Relaxed structures from a DFT study of N2H4 adsorbed on Ir(111) precovered with 3.1 acac per nm²

They can include metastable forms and reference structures, such as a clean host or a free molecule. Learned potentials proposed many of the starting structures, and made any amorphous part.

A slab (C25H39Ir150N2O10), relaxed in rev-vdW-DF2 with the first 100 atoms held:
226
Lattice="13.643 0 0 -6.8215 11.8152 0 0 0 30" pbc="T T F"
Ir 1.364 0.788 6
Ir 4.093 0.788 6
Ir 6.821 0.788 6
Ir 9.55 0.788 6
Ir 12.279 0.788 6
Ir 0 3.151 6
Ir 2.729 3.151 6
Ir 5.457 3.151 6
Ir 8.186 3.151 6
Ir 10.914 3.151 6
Ir -1.364 5.514 6
Ir 1.364 5.514 6
Ir 4.093 5.514 6
Ir 6.822 5.514 6
Ir 9.55 5.514 6
Ir -2.729 7.877 6
Ir 0 7.877 6
Ir 2.729 7.877 6
Ir 5.457 7.877 6
Ir 8.186 7.877 6
Ir -4.093 10.24 6
Ir -1.364 10.24 6
Ir 1.364 10.24 6
Ir 4.093 10.24 6
Ir 6.822 10.24 6
Ir 0 0 8.228
Ir 2.729 0 8.228
Ir 5.457 0 8.228
Ir 8.186 0 8.228
Ir 10.914 0 8.228
Ir -1.364 2.363 8.228
Ir 1.364 2.363 8.228
Ir 4.093 2.363 8.228
Ir 6.822 2.363 8.228
Ir 9.55 2.363 8.228
Ir -2.729 4.726 8.228
Ir 0 4.726 8.228
Ir 2.729 4.726 8.228
Ir 5.457 4.726 8.228
Ir 8.186 4.726 8.228
Ir -4.093 7.089 8.228
Ir -1.364 7.089 8.228
Ir 1.364 7.089 8.228
Ir 4.093 7.089 8.228
Ir 6.821 7.089 8.228
Ir -5.457 9.452 8.228
Ir -2.729 9.452 8.228
Ir 0 9.452 8.228
Ir 2.729 9.452 8.228
Ir 5.457 9.452 8.228
Ir 0 1.575 10.456
Ir 2.729 1.575 10.456
Ir 5.457 1.575 10.456
Ir 8.186 1.575 10.456
Ir 10.914 1.575 10.456
Ir -1.364 3.938 10.456
Ir 1.364 3.938 10.456
Ir 4.093 3.938 10.456
Ir 6.822 3.938 10.456
Ir 9.55 3.938 10.456
Ir -2.729 6.301 10.456
Ir 0 6.301 10.456
Ir 2.729 6.301 10.456
Ir 5.457 6.301 10.456
Ir 8.186 6.301 10.456
Ir -4.093 8.665 10.456
Ir -1.364 8.665 10.456
Ir 1.364 8.665 10.456
Ir 4.093 8.665 10.456
Ir 6.821 8.665 10.456
Ir -5.457 11.027 10.456
Ir -2.729 11.027 10.456
Ir 0 11.027 10.456
Ir 2.729 11.027 10.456
Ir 5.457 11.027 10.456
Ir 1.364 0.788 12.684
Ir 4.093 0.788 12.684
Ir 6.821 0.788 12.684
Ir 9.55 0.788 12.684
Ir 12.279 0.788 12.684
Ir 0 3.151 12.684
Ir 2.729 3.151 12.684
Ir 5.457 3.151 12.684
Ir 8.186 3.151 12.684
Ir 10.914 3.151 12.684
Ir -1.364 5.514 12.684
Ir 1.364 5.514 12.684
Ir 4.093 5.514 12.684
Ir 6.822 5.514 12.684
Ir 9.55 5.514 12.684
Ir -2.729 7.877 12.684
Ir 0 7.877 12.684
Ir 2.729 7.877 12.684
Ir 5.457 7.877 12.684
Ir 8.186 7.877 12.684
Ir -4.093 10.24 12.684
Ir -1.364 10.24 12.684
Ir 1.364 10.24 12.684
Ir 4.093 10.24 12.684
Ir 6.822 10.24 12.684
Ir 8.197 0.013 14.884
Ir 10.917 0.012 14.937
Ir 1.391 2.34 14.884
Ir 4.103 2.348 14.909
Ir -1.365 2.362 14.934
Ir 6.824 2.359 14.933
Ir 9.558 2.38 14.928
Ir -2.729 4.726 14.9
Ir -0.008 4.728 14.889
Ir 2.741 4.71 14.888
Ir 5.445 4.723 14.935
Ir 8.164 4.71 14.922
Ir -1.368 7.086 14.919
Ir 1.346 7.086 14.909
Ir 4.087 7.092 14.891
Ir 6.799 7.084 14.887
Ir 9.551 7.082 14.888
Ir -2.734 9.449 14.883
Ir -5.456 9.466 14.9
Ir 0.011 9.454 14.935
Ir 2.735 9.46 14.941
Ir 5.446 9.462 14.905
Ir -6.806 11.813 14.921
Ir -1.361 11.803 14.939
Ir -4.078 11.806 14.971
Ir 1.353 3.914 17.026
Ir 8.139 6.333 17.049
Ir 6.836 8.659 17.037
Ir 0.062 1.595 17.063
Ir 5.47 1.577 17.113
Ir 8.214 1.602 17.12
Ir 10.955 1.581 17.117
Ir -1.335 3.936 17.143
Ir 4.04 3.978 17.077
Ir 6.793 3.971 17.125
Ir 9.505 3.982 17.088
Ir -0.025 6.298 17.091
Ir 2.7 6.288 17.051
Ir -4.118 8.632 17.051
Ir -1.391 8.647 17.1
Ir 1.38 8.639 17.096
Ir 4.132 8.714 17.097
Ir 0.036 11.025 17.071
Ir 5.469 11.036 17.111
Ir -2.78 6.295 17.18
Ir 5.404 6.36 17.234
Ir -2.718 10.995 17.151
Ir 2.693 11.048 17.186
Ir 2.761 1.607 17.281
Ir -5.465 11.003 17.26
O 9.603 4.546 19.042
O 3.656 3.684 19.06
C -2.919 5.369 19.119
C 2.984 6.478 19.095
O 4.458 8.346 19.091
N -1.533 9.161 19.136
O 0.505 10.964 19.074
C 1.82 11.431 19.136
C 8.526 1.173 19.167
O 10.84 1.71 19.229
C 5.142 1.854 19.161
C 3.652 2.298 19.188
O 6.644 3.777 19.227
C -1.698 4.441 19.202
O 0.032 6.085 19.235
C 4.455 6.961 19.153
O 1.442 8.348 19.197
N -2.146 10.498 19.156
O 5.505 11.175 19.211
C -5.721 11.07 19.395
H -0.581 9.236 19.542
H -1.379 11.118 19.461
H 2.905 5.492 19.571
H 1.765 0.053 19.729
H -1.95 3.514 19.724
C -0.446 4.973 19.653
H -2.134 8.523 19.672
H 5.258 0.941 19.765
H 7.634 1.411 19.764
C 9.709 1.751 19.785
C 5.984 2.899 19.825
C 2.074 7.43 19.773
H 6.463 8.809 19.79
H -2.949 10.46 19.837
C 6.547 11.384 19.867
H -3.838 7.066 20.131
H 7.879 7.76 20.112
C -5.276 9.833 20.118
H 2.89 9.806 20.117
H 6.312 6.396 20.171
H 1.81 2.01 20.294
C -3.059 6.312 20.306
C 5.229 6.386 20.331
C 2.572 10.83 20.316
C 2.891 1.906 20.447
C 7.401 8.717 20.356
H 4.917 5.347 20.48
H -2.103 6.811 20.528
H 3.482 11.402 20.527
H 1.394 4.339 20.578
C 0.311 4.278 20.746
O -4.153 9.763 20.659
H 3.122 0.878 20.762
H 0.005 3.227 20.822
H 9.111 3.278 21.103
H 12.828 1.15 21.183
C 9.632 2.309 21.174
H 10.303 5.729 21.204
H 4.996 6.968 21.244
H 1.914 10.847 21.208
C 13.182 0.108 21.261
H 3.176 2.582 21.275
C 6.025 2.95 21.33
C 1.982 7.405 21.273
H 7.171 8.697 21.438
H 10.633 2.477 21.592
H 1.032 7.836 21.614
H 5.064 3.344 21.699
H 6.828 3.615 21.671
H 0.074 4.772 21.706
H 2.114 6.391 21.668
H 2.804 8.029 21.666
H 0.467 0.082 21.846
H 9.05 1.646 21.831
H 6.148 1.944 21.757
H 5.572 11.354 21.776

A slab (C25H39Ir150N2O10), relaxed in rev-vdW-DF2 with the first 100 atoms held:
226
Lattice="13.643 0 0 -6.8215 11.8152 0 0 0 30" pbc="T T F"
Ir 1.364 0.788 6
Ir 4.093 0.788 6
Ir 6.821 0.788 6
Ir 9.55 0.788 6
Ir 12.279 0.788 6
Ir 0 3.151 6
Ir 2.729 3.151 6
Ir 5.457 3.151 6
Ir 8.186 3.151 6
Ir 10.914 3.151 6
Ir -1.364 5.514 6
Ir 1.364 5.514 6
Ir 4.093 5.514 6
Ir 6.822 5.514 6
Ir 9.55 5.514 6
Ir -2.729 7.877 6
Ir 0 7.877 6
Ir 2.729 7.877 6
Ir 5.457 7.877 6
Ir 8.186 7.877 6
Ir -4.093 10.24 6
Ir -1.364 10.24 6
Ir 1.364 10.24 6
Ir 4.093 10.24 6
Ir 6.822 10.24 6
Ir 0 0 8.228
Ir 2.729 0 8.228
Ir 5.457 0 8.228
Ir 8.186 0 8.228
Ir 10.914 0 8.228
Ir -1.364 2.363 8.228
Ir 1.364 2.363 8.228
Ir 4.093 2.363 8.228
Ir 6.822 2.363 8.228
Ir 9.55 2.363 8.228
Ir -2.729 4.726 8.228
Ir 0 4.726 8.228
Ir 2.729 4.726 8.228
Ir 5.457 4.726 8.228
Ir 8.186 4.726 8.228
Ir -4.093 7.089 8.228
Ir -1.364 7.089 8.228
Ir 1.364 7.089 8.228
Ir 4.093 7.089 8.228
Ir 6.821 7.089 8.228
Ir -5.457 9.452 8.228
Ir -2.729 9.452 8.228
Ir 0 9.452 8.228
Ir 2.729 9.452 8.228
Ir 5.457 9.452 8.228
Ir 0 1.575 10.456
Ir 2.729 1.575 10.456
Ir 5.457 1.575 10.456
Ir 8.186 1.575 10.456
Ir 10.914 1.575 10.456
Ir -1.364 3.938 10.456
Ir 1.364 3.938 10.456
Ir 4.093 3.938 10.456
Ir 6.822 3.938 10.456
Ir 9.55 3.938 10.456
Ir -2.729 6.301 10.456
Ir 0 6.301 10.456
Ir 2.729 6.301 10.456
Ir 5.457 6.301 10.456
Ir 8.186 6.301 10.456
Ir -4.093 8.665 10.456
Ir -1.364 8.665 10.456
Ir 1.364 8.665 10.456
Ir 4.093 8.665 10.456
Ir 6.821 8.665 10.456
Ir -5.457 11.027 10.456
Ir -2.729 11.027 10.456
Ir 0 11.027 10.456
Ir 2.729 11.027 10.456
Ir 5.457 11.027 10.456
Ir 1.364 0.788 12.684
Ir 4.093 0.788 12.684
Ir 6.821 0.788 12.684
Ir 9.55 0.788 12.684
Ir 12.279 0.788 12.684
Ir 0 3.151 12.684
Ir 2.729 3.151 12.684
Ir 5.457 3.151 12.684
Ir 8.186 3.151 12.684
Ir 10.914 3.151 12.684
Ir -1.364 5.514 12.684
Ir 1.364 5.514 12.684
Ir 4.093 5.514 12.684
Ir 6.822 5.514 12.684
Ir 9.55 5.514 12.684
Ir -2.729 7.877 12.684
Ir 0 7.877 12.684
Ir 2.729 7.877 12.684
Ir 5.457 7.877 12.684
Ir 8.186 7.877 12.684
Ir -4.093 10.24 12.684
Ir -1.364 10.24 12.684
Ir 1.364 10.24 12.684
Ir 4.093 10.24 12.684
Ir 6.822 10.24 12.684
Ir 8.201 0.011 14.889
Ir 1.366 2.36 14.861
Ir 4.101 2.365 14.909
Ir 6.814 2.373 14.924
Ir 9.565 2.376 14.915
Ir 12.269 2.366 14.944
Ir -2.717 4.729 14.892
Ir -0.002 4.736 14.897
Ir 2.741 4.73 14.922
Ir 5.449 4.733 14.936
Ir 8.186 4.71 14.896
Ir -4.087 7.085 14.865
Ir -1.357 7.094 14.92
Ir 1.363 7.09 14.924
Ir 4.08 7.095 14.902
Ir 6.801 7.1 14.916
Ir -2.732 9.448 14.855
Ir -5.465 9.466 14.903
Ir 0.012 9.459 14.931
Ir 2.735 9.457 14.946
Ir 5.448 9.454 14.949
Ir -4.086 11.802 14.93
Ir -1.361 11.813 14.926
Ir 6.816 11.806 14.922
Ir 4.084 11.812 14.95
Ir 1.381 3.898 17.049
Ir 8.196 6.325 17.018
Ir -4.081 8.633 17.018
Ir 0.034 1.594 17.067
Ir 2.693 1.579 17.064
Ir 5.458 1.567 17.087
Ir 8.206 1.602 17.082
Ir 10.933 1.577 17.132
Ir 6.819 3.944 17.097
Ir 9.521 3.977 17.067
Ir -0.008 6.306 17.082
Ir 2.698 6.279 17.136
Ir 5.471 6.325 17.079
Ir -1.396 8.666 17.104
Ir 1.381 8.664 17.102
Ir 6.846 8.679 17.125
Ir -2.75 11.012 17.116
Ir 0.016 11.03 17.056
Ir 5.423 11.018 17.128
Ir -1.318 3.934 17.166
Ir 4.076 3.91 17.185
Ir -2.762 6.303 17.162
Ir 4.105 8.618 17.233
Ir -5.462 11.044 17.192
Ir 2.68 11.046 17.256
O 9.55 4.599 19.006
C 8.412 1.288 19.145
C -2.951 5.397 19.103
O 5.267 6.636 19.053
N -1.547 9.247 19.141
O 0.372 11.077 19.061
O 6.739 4.159 19.202
C -1.77 4.459 19.223
O -0.074 6.135 19.221
C 2.906 6.772 19.191
C 4.249 7.579 19.168
O 1.236 8.475 19.203
O 7.294 8.633 19.209
N -2.283 10.528 19.152
O 5.537 11.206 19.231
C 1.675 11.544 19.176
O 5.216 1.489 19.263
O 10.746 1.738 19.259
C 4.36 3.745 19.315
C -5.697 10.968 19.317
C -0.455 4.923 19.492
H -0.588 9.436 19.501
H -1.652 11.264 19.528
H 7.497 1.592 19.678
C 4.352 2.313 19.696
H -2.008 3.515 19.721
H -2.046 8.548 19.703
H -3.125 10.428 19.728
C 9.597 1.853 19.77
C 5.661 4.286 19.824
H 3.09 5.881 19.806
C 1.821 7.533 19.805
C 7.902 9.558 19.81
C 6.631 11.514 19.78
H 3.538 4.23 19.855
H -4.905 11.515 19.854
H 1.523 4.259 20.005
H -3.904 7.097 20.026
H 0.256 2.997 20.126
C 0.482 4.058 20.29
C -3.117 6.367 20.263
H 5.492 8.881 20.346
C 4.513 8.406 20.413
H 2.378 2.073 20.482
H -2.161 6.87 20.484
C 2.273 11.038 20.477
H 3.763 9.182 20.558
H 2.123 9.963 20.555
H 3.342 11.28 20.554
C 3.415 1.871 20.786
H 3.536 0.8 21
H 12.589 1.235 20.986
H 8.859 3.393 21.001
C 13.341 0.439 21.086
C 9.477 2.489 21.123
C 5.757 4.767 21.246
H 10.228 5.81 21.172
C -5.226 9.242 21.193
H 6.58 5.489 21.331
C 1.487 7.367 21.264
H 4.518 7.735 21.296
H -4.185 9.578 21.338
H 1.729 11.505 21.322
H 0.658 0.854 21.42
H 0.352 4.289 21.365
H 8.353 8.165 21.389
H 10.458 2.771 21.527
H 0.453 7.684 21.459
H 4.819 5.229 21.579
H 1.625 6.328 21.586
H 3.605 2.443 21.711
H 8.96 1.813 21.823
H 5.974 3.905 21.905
H 2.166 7.997 21.863
H 7.815 9.779 21.947
H 6.155 11.559 21.865

A slab (C25H35Ir150O10), relaxed in rev-vdW-DF2 with the first 100 atoms held:
220
Lattice="13.643 0 0 -6.8215 11.8152 0 0 0 30" pbc="T T F"
Ir 1.364 0.788 6
Ir 4.093 0.788 6
Ir 6.821 0.788 6
Ir 9.55 0.788 6
Ir 12.279 0.788 6
Ir 0 3.151 6
Ir 2.729 3.151 6
Ir 5.457 3.151 6
Ir 8.186 3.151 6
Ir 10.914 3.151 6
Ir -1.364 5.514 6
Ir 1.364 5.514 6
Ir 4.093 5.514 6
Ir 6.822 5.514 6
Ir 9.55 5.514 6
Ir -2.729 7.877 6
Ir 0 7.877 6
Ir 2.729 7.877 6
Ir 5.457 7.877 6
Ir 8.186 7.877 6
Ir -4.093 10.24 6
Ir -1.364 10.24 6
Ir 1.364 10.24 6
Ir 4.093 10.24 6
Ir 6.822 10.24 6
Ir 0 0 8.228
Ir 2.729 0 8.228
Ir 5.457 0 8.228
Ir 8.186 0 8.228
Ir 10.914 0 8.228
Ir -1.364 2.363 8.228
Ir 1.364 2.363 8.228
Ir 4.093 2.363 8.228
Ir 6.822 2.363 8.228
Ir 9.55 2.363 8.228
Ir -2.729 4.726 8.228
Ir 0 4.726 8.228
Ir 2.729 4.726 8.228
Ir 5.457 4.726 8.228
Ir 8.186 4.726 8.228
Ir -4.093 7.089 8.228
Ir -1.364 7.089 8.228
Ir 1.364 7.089 8.228
Ir 4.093 7.089 8.228
Ir 6.821 7.089 8.228
Ir -5.457 9.452 8.228
Ir -2.729 9.452 8.228
Ir 0 9.452 8.228
Ir 2.729 9.452 8.228
Ir 5.457 9.452 8.228
Ir 0 1.575 10.456
Ir 2.729 1.575 10.456
Ir 5.457 1.575 10.456
Ir 8.186 1.575 10.456
Ir 10.914 1.575 10.456
Ir -1.364 3.938 10.456
Ir 1.364 3.938 10.456
Ir 4.093 3.938 10.456
Ir 6.822 3.938 10.456
Ir 9.55 3.938 10.456
Ir -2.729 6.301 10.456
Ir 0 6.301 10.456
Ir 2.729 6.301 10.456
Ir 5.457 6.301 10.456
Ir 8.186 6.301 10.456
Ir -4.093 8.665 10.456
Ir -1.364 8.665 10.456
Ir 1.364 8.665 10.456
Ir 4.093 8.665 10.456
Ir 6.821 8.665 10.456
Ir -5.457 11.027 10.456
Ir -2.729 11.027 10.456
Ir 0 11.027 10.456
Ir 2.729 11.027 10.456
Ir 5.457 11.027 10.456
Ir 1.364 0.788 12.684
Ir 4.093 0.788 12.684
Ir 6.821 0.788 12.684
Ir 9.55 0.788 12.684
Ir 12.279 0.788 12.684
Ir 0 3.151 12.684
Ir 2.729 3.151 12.684
Ir 5.457 3.151 12.684
Ir 8.186 3.151 12.684
Ir 10.914 3.151 12.684
Ir -1.364 5.514 12.684
Ir 1.364 5.514 12.684
Ir 4.093 5.514 12.684
Ir 6.822 5.514 12.684
Ir 9.55 5.514 12.684
Ir -2.729 7.877 12.684
Ir 0 7.877 12.684
Ir 2.729 7.877 12.684
Ir 5.457 7.877 12.684
Ir 8.186 7.877 12.684
Ir -4.093 10.24 12.684
Ir -1.364 10.24 12.684
Ir 1.364 10.24 12.684
Ir 4.093 10.24 12.684
Ir 6.822 10.24 12.684
Ir 0.006 0.001 14.916
Ir 2.728 0.004 14.912
Ir 8.191 0.008 14.899
Ir 10.913 0.012 14.939
Ir 1.388 2.346 14.882
Ir 4.103 2.35 14.905
Ir 6.826 2.356 14.935
Ir 9.555 2.379 14.934
Ir 12.273 2.361 14.931
Ir -2.73 4.727 14.903
Ir -0.004 4.726 14.888
Ir 2.745 4.712 14.893
Ir 5.449 4.721 14.939
Ir 8.165 4.708 14.933
Ir -1.357 7.076 14.904
Ir 1.352 7.083 14.919
Ir 4.088 7.093 14.891
Ir 6.803 7.085 14.89
Ir 9.549 7.082 14.889
Ir -5.457 9.465 14.906
Ir -2.724 9.453 14.885
Ir 0.024 9.461 14.946
Ir 2.736 9.46 14.944
Ir 5.446 9.462 14.906
Ir -1.35 11.799 14.929
Ir 1.355 3.917 17.026
Ir 6.843 8.659 17.044
Ir 0.06 1.601 17.056
Ir 5.459 1.55 17.099
Ir 8.207 1.594 17.124
Ir 10.951 1.579 17.117
Ir -1.335 3.939 17.13
Ir 4.045 3.969 17.08
Ir 6.79 3.954 17.138
Ir 9.51 3.983 17.099
Ir -0.027 6.309 17.106
Ir 2.717 6.285 17.065
Ir 8.147 6.338 17.054
Ir 1.367 8.635 17.112
Ir -4.08 8.652 17.064
Ir -1.41 8.654 17.07
Ir 4.139 8.717 17.092
Ir -2.752 11.001 17.064
Ir -0.027 10.986 17.149
Ir 5.474 11.04 17.106
Ir -2.765 6.308 17.179
Ir 5.422 6.359 17.221
Ir -5.453 11.014 17.231
Ir 2.679 11.042 17.175
Ir 2.764 1.593 17.271
O 3.689 3.657 19.053
O 9.651 4.545 19.053
C -2.876 5.369 19.113
C 3.07 6.489 19.107
C 4.536 6.987 19.149
O 4.538 8.37 19.07
O 0.52 10.948 19.09
C 1.817 11.416 19.138
C 8.531 1.167 19.163
O 10.846 1.704 19.218
C 5.115 1.76 19.151
C 3.647 2.273 19.185
O 6.619 3.687 19.242
C -1.645 4.433 19.181
O 0.12 6.032 19.218
O 1.511 8.35 19.194
O 5.523 11.12 19.203
C -5.697 11.128 19.344
H 1.605 0.273 19.567
H 3 5.505 19.593
H 5.197 0.788 19.666
H -1.915 3.517 19.715
C -0.43 5 19.71
H 7.991 8.164 19.668
H 7.64 1.396 19.762
C 9.716 1.738 19.781
C 5.977 2.781 19.824
C 2.16 7.454 19.778
C 6.568 11.252 19.871
H -3.917 6.94 20.138
H 2.975 9.824 20.078
C -4.902 10.097 20.133
H 6.434 6.634 20.154
H 1.797 2.119 20.295
C -2.993 6.366 20.25
C 5.362 6.461 20.308
H -2.149 7.071 20.261
C 2.591 10.819 20.309
C 2.867 1.909 20.437
H 5.196 5.384 20.417
O -3.729 10.283 20.434
C 8.009 8.843 20.541
H 3.461 11.436 20.558
H 3.025 0.857 20.711
H 6.954 9.036 20.79
C 0.195 4.42 20.947
H 1.29 4.482 20.9
H 9.183 3.28 21.108
H -0.115 3.376 21.084
C 9.653 2.284 21.174
H -3.03 5.824 21.216
H 5.052 6.97 21.242
H 1.916 10.761 21.183
H 13.053 0.924 21.338
H 3.212 2.542 21.275
C 6.023 2.807 21.329
C 2.081 7.461 21.278
C 6.383 11.645 21.315
H 8.522 8.35 21.376
H 10.659 2.398 21.599
H 1.131 7.902 21.609
H 6.041 1.789 21.744
H 5.102 3.293 21.694
H 6.88 3.393 21.681
H 2.216 6.455 21.695
H 2.905 8.092 21.653
H 5.483 11.176 21.734
H 9.034 1.646 21.821
H -0.154 4.996 21.822
H -6.38 11.411 21.928
